Relaxed surfaces of HgW2Se4 (P-3m1)

Miller indices refer to the conventional cell with roughly a = 3.3 Å, c = 15.8 Å. A slab's termination, or an adsorbate's site, needn't be the most stable one. Unless it was free, the lattice is the bulk crystal's, which may come from another functional.

A (0001) slab (1 Hg, 4 Se and 2 W atoms), relaxed in r2SCAN+rVV10:
7
Lattice="3.2982 0 0 -1.6491 2.8563 0 0 0 27.6393" pbc="T T F"
Se 1.649 0.952 7.367
W 0 1.904 9.032
Se 1.649 0.952 10.698
Hg 0 0 13.82
Se 0 1.904 16.941
W 1.649 0.952 18.608
Se 0 1.904 20.272

A (0001) slab (2 Hg, 8 Se and 4 W atoms), relaxed in r2SCAN+rVV10:
14
Lattice="3.2982 0 0 0 5.7126 0 0 0 30.8806" pbc="T T F"
Hg 0 5.699 7.409
Se 0 1.909 10.477
Se 1.649 4.754 10.486
W 1.649 0.952 12.141
W 0 3.808 12.153
Se 0 1.9 13.812
Se 1.649 4.763 13.816
Se 1.649 0.956 17.069
Se 0 3.805 17.065
W 0 1.904 18.739
W 1.649 4.761 18.727
Se 1.649 0.947 20.404
Se 0 3.815 20.394
Hg 1.649 2.869 23.471
